Relaxed structures: P3121 GeO2(10-10) on R-3 CaPtF6(01-12)

1 cell of GeO2(10-10) on 1 of CaPtF6(01-12), with [1-210] along [2-1-10]; the film is strained by +2.8% and +2.2% in the plane and −1.4% along its normal. The learned potential PET-MAD placed the film on the substrate, for up to three pairs of terminations. DFT then relaxed up to 6 Å on each side of the interface, with the rest of the substrate held and the rest of the film rigid, and the same atoms of each slab alone.

The interface (5 Ca, 30 F, 15 Ge, 30 O and 5 Pt atoms), relaxed in r2SCAN+rVV10:
85
Lattice="5.0675 0 0 0 5.7775 0 0 0 53.76" pbc="T T F"
F 3.464 0.218 7.431
F 1.885 3.914 8.448
F 1.065 0.809 8.5
Pt 2.625 5.602 9.095
Ca 0.141 2.684 9.223
F 3.348 1.51 9.738
F 4.182 4.605 9.677
F 1.783 5.184 10.834
F 0.885 2.327 11.257
F 4.359 0.303 12.33
F 3.521 2.965 12.29
Pt 0 1.999 12.956
Ca 2.534 4.888 12.956
F 1.564 1.044 13.615
F 0.708 3.704 13.575
F 4.212 1.666 14.673
F 3.389 4.555 15.023
F 1.825 2.516 16.122
F 0.97 5.176 16.081
Ca 0 1.333 16.74
Pt 2.534 4.221 16.74
F 3.242 0.149 17.359
F 4.098 3.267 17.399
F 1.678 3.888 18.457
F 0.856 1 18.807
F 3.504 1.621 19.865
F 4.359 4.739 19.906
Pt 0.001 0.661 20.525
Ca 2.522 3.553 20.489
F 0.716 2.356 21.14
F 1.56 5.482 21.164
F 4.27 0.322 22.255
F 3.334 3.237 22.564
F 1.927 1.181 23.719
F 0.989 3.805 23.731
Pt 2.608 2.899 24.292
Ca 0.099 0.003 24.415
F 4.228 2.007 24.821
F 3.241 4.628 24.878
F 1.907 2.523 26.131
O 0.393 5.708 26.564
O 4.364 3.184 27.366
Ge 2.764 2.758 27.78
Ge 0.235 4.639 27.837
O 2.549 1.163 28.41
O 1.776 3.982 28.456
O 4.609 5.13 29.392
Ge 3.527 0.643 29.78
O 4.372 2.135 30.164
O 2.443 0.133 31.045
O 1.637 3.159 31.456
Ge 5.059 2.637 31.687
Ge 2.528 4.52 32.104
O 4.169 3.976 32.362
O 4.922 1.212 32.696
O 1.896 5.063 33.641
Ge 0.901 0.688 33.992
O 1.892 2.094 34.342
O 4.923 0.16 35.288
O 4.169 3.175 35.627
Ge 2.527 2.631 35.882
Ge 5.062 4.52 36.314
O 1.635 3.976 36.572
O 2.388 1.212 36.906
O 4.43 5.063 37.851
Ge 3.434 0.688 38.202
O 4.426 2.094 38.552
O 2.389 0.16 39.498
O 1.635 3.175 39.837
Ge 5.061 2.631 40.092
Ge 2.528 4.52 40.523
O 4.169 3.976 40.781
O 4.922 1.212 41.116
O 1.879 5.065 42.049
Ge 0.973 0.742 42.38
O 2.029 2.141 42.562
O 0.158 0.35 43.854
O 4.315 3.28 43.908
Ge 2.713 2.606 44.089
O 1.831 3.839 44.951
O 2.829 1.136 45.071
Ge 4.495 0.699 45.401
Ge 0.17 3.592 45.387
O 0.093 2.07 46.282
O 4.654 4.976 46.282

The strained slab of P3121 GeO2(10-10) alone (15 Ge and 30 O atoms), relaxed in r2SCAN+rVV10:
45
Lattice="5.0675 0 0 0 5.7775 0 0 0 33.6" pbc="T T F"
O 1.225 5.453 6.887
O 4.892 2.95 7.94
Ge 0.652 4.503 8.069
O 2.749 1.174 8.773
Ge 3.639 2.639 9.094
O 2.458 4.03 9.133
O 4.92 5.099 9.613
Ge 3.244 5.584 9.733
O 4.373 2.167 10.615
O 2.585 0.008 11.341
O 1.67 3.136 11.931
Ge 0.012 2.637 12.127
Ge 2.558 4.521 12.543
O 4.198 3.976 12.801
O 4.951 1.213 13.135
O 1.926 5.063 14.08
Ge 0.93 0.688 14.432
O 1.922 2.094 14.782
O 4.953 0.16 15.727
O 4.198 3.175 16.066
Ge 2.557 2.631 16.321
Ge 0.024 4.521 16.753
O 1.665 3.976 17.011
O 2.418 1.213 17.345
O 4.46 5.063 18.29
Ge 3.464 0.688 18.641
O 4.455 2.094 18.991
O 2.419 0.16 19.937
O 1.665 3.175 20.276
Ge 0.023 2.631 20.531
Ge 2.558 4.521 20.962
O 4.198 3.976 21.22
O 4.951 1.213 21.555
O 1.908 5.065 22.488
Ge 1.002 0.742 22.819
O 2.059 2.142 23.001
O 0.188 0.35 24.293
O 4.345 3.28 24.348
Ge 2.742 2.606 24.529
O 1.861 3.84 25.39
O 2.859 1.137 25.51
Ge 4.524 0.699 25.84
Ge 0.199 3.592 25.826
O 0.123 2.071 26.721
O 4.684 4.976 26.721

The interface (5 Ca, 30 F, 15 Ge, 30 O and 5 Pt atoms), relaxed in r2SCAN+rVV10:
85
Lattice="5.0675 0 0 0 5.7775 0 0 0 53.76" pbc="T T F"
F 3.464 0.218 6.869
F 1.065 0.809 7.938
F 1.885 3.914 7.886
Pt 2.625 5.602 8.533
Ca 0.141 2.684 8.661
F 4.182 4.605 9.115
F 3.348 1.51 9.176
F 1.783 5.184 10.272
F 0.885 2.327 10.695
F 3.521 2.965 11.727
F 4.359 0.303 11.767
Pt 0 1.999 12.394
Ca 2.534 4.888 12.394
F 0.708 3.704 13.012
F 1.564 1.044 13.053
F 4.212 1.666 14.111
F 3.389 4.555 14.461
F 0.97 5.176 15.519
F 1.825 2.516 15.559
Ca 0 1.333 16.178
Pt 2.534 4.221 16.178
F 3.242 0.149 16.797
F 4.098 3.267 16.837
F 1.678 3.888 17.895
F 0.856 1 18.245
F 3.504 1.621 19.303
F 4.359 4.739 19.344
Ca 2.52 3.556 19.924
Pt 0.002 0.662 19.962
F 0.715 2.357 20.579
F 1.565 5.489 20.602
F 4.266 0.324 21.695
F 3.306 3.201 22.003
F 0.95 3.841 23.111
F 1.894 1.216 23.26
Pt 2.56 2.967 23.742
Ca 0.037 0.044 23.85
F 3.146 4.74 24.218
F 4.19 2.092 24.327
F 1.915 2.669 25.605
O 0.332 5.045 25.891
Ge 0.822 3.711 26.743
O 4.904 2.322 27.094
O 1.943 4.057 28.05
O 2.735 1.091 28.347
Ge 4.359 1.673 28.613
Ge 1.845 5.525 29.016
O 0.192 0.285 29.194
O 4.465 3.039 29.704
O 2.445 5.011 30.575
Ge 3.392 3.586 30.961
O 2.389 2.192 31.317
O 4.425 4.128 32.257
O 0.112 1.113 32.596
Ge 1.754 1.657 32.851
Ge 4.286 5.545 33.283
O 2.646 0.312 33.541
O 1.893 3.075 33.875
O 4.918 5.002 34.82
Ge 0.846 3.6 35.172
O 4.922 2.194 35.522
O 1.891 4.128 36.467
O 2.646 1.113 36.806
Ge 4.287 1.657 37.061
Ge 1.752 5.545 37.493
O 0.112 0.312 37.751
O 4.426 3.075 38.085
O 2.385 5.002 39.03
Ge 3.38 3.6 39.381
O 2.389 2.194 39.731
O 4.425 4.128 40.677
O 0.112 1.113 41.016
Ge 1.754 1.657 41.271
Ge 4.29 5.55 41.68
O 2.646 0.285 41.913
O 1.717 2.925 42.471
O 5.042 5.063 43.171
Ge 0.968 2.775 44.031
O 4.374 2.236 44.095
O 1.751 1.228 44.738
Ge 0.598 5.573 44.736
O 1.447 4.089 45.08
Ge 3.559 1.691 45.647
O 4.346 0.117 45.811
O 3.216 2.733 46.847

The strained slab of P3121 GeO2(10-10) alone (15 Ge and 30 O atoms), relaxed in r2SCAN+rVV10:
45
Lattice="5.0675 0 0 0 5.7775 0 0 0 33.6" pbc="T T F"
O 4.661 2.113 6.923
O 4.156 4.984 6.922
Ge 4.078 0.728 7.817
Ge 4.821 3.613 7.804
O 1.418 4.05 8.134
O 2.417 0.974 8.252
Ge 1.535 5.519 9.116
O 5 0.416 9.296
O 4.09 3.264 9.35
O 2.217 5.054 10.643
Ge 3.276 3.655 10.824
O 2.371 2.2 11.156
O 4.394 4.127 12.088
O 0.081 1.112 12.427
Ge 1.723 1.656 12.682
Ge 4.255 5.543 13.114
O 2.615 0.311 13.371
O 1.862 3.074 13.706
O 4.888 5 14.651
Ge 0.816 3.598 15.002
O 4.892 2.192 15.352
O 1.861 4.127 16.298
O 2.615 1.112 16.637
Ge 4.257 1.656 16.892
Ge 1.722 5.543 17.323
O 0.081 0.311 17.581
O 4.396 3.074 17.916
O 2.354 5 18.861
Ge 3.349 3.598 19.212
O 2.358 2.192 19.562
O 4.394 4.127 20.507
O 0.081 1.112 20.846
Ge 1.723 1.656 21.101
Ge 4.26 5.549 21.511
O 2.616 0.283 21.743
O 1.687 2.924 22.302
O 5.011 5.061 23.002
O 4.343 2.234 23.926
Ge 0.938 2.773 23.861
O 1.721 1.226 24.569
Ge 0.568 5.572 24.566
O 1.417 4.087 24.911
Ge 3.528 1.689 25.478
O 4.315 0.115 25.641
O 3.186 2.732 26.678
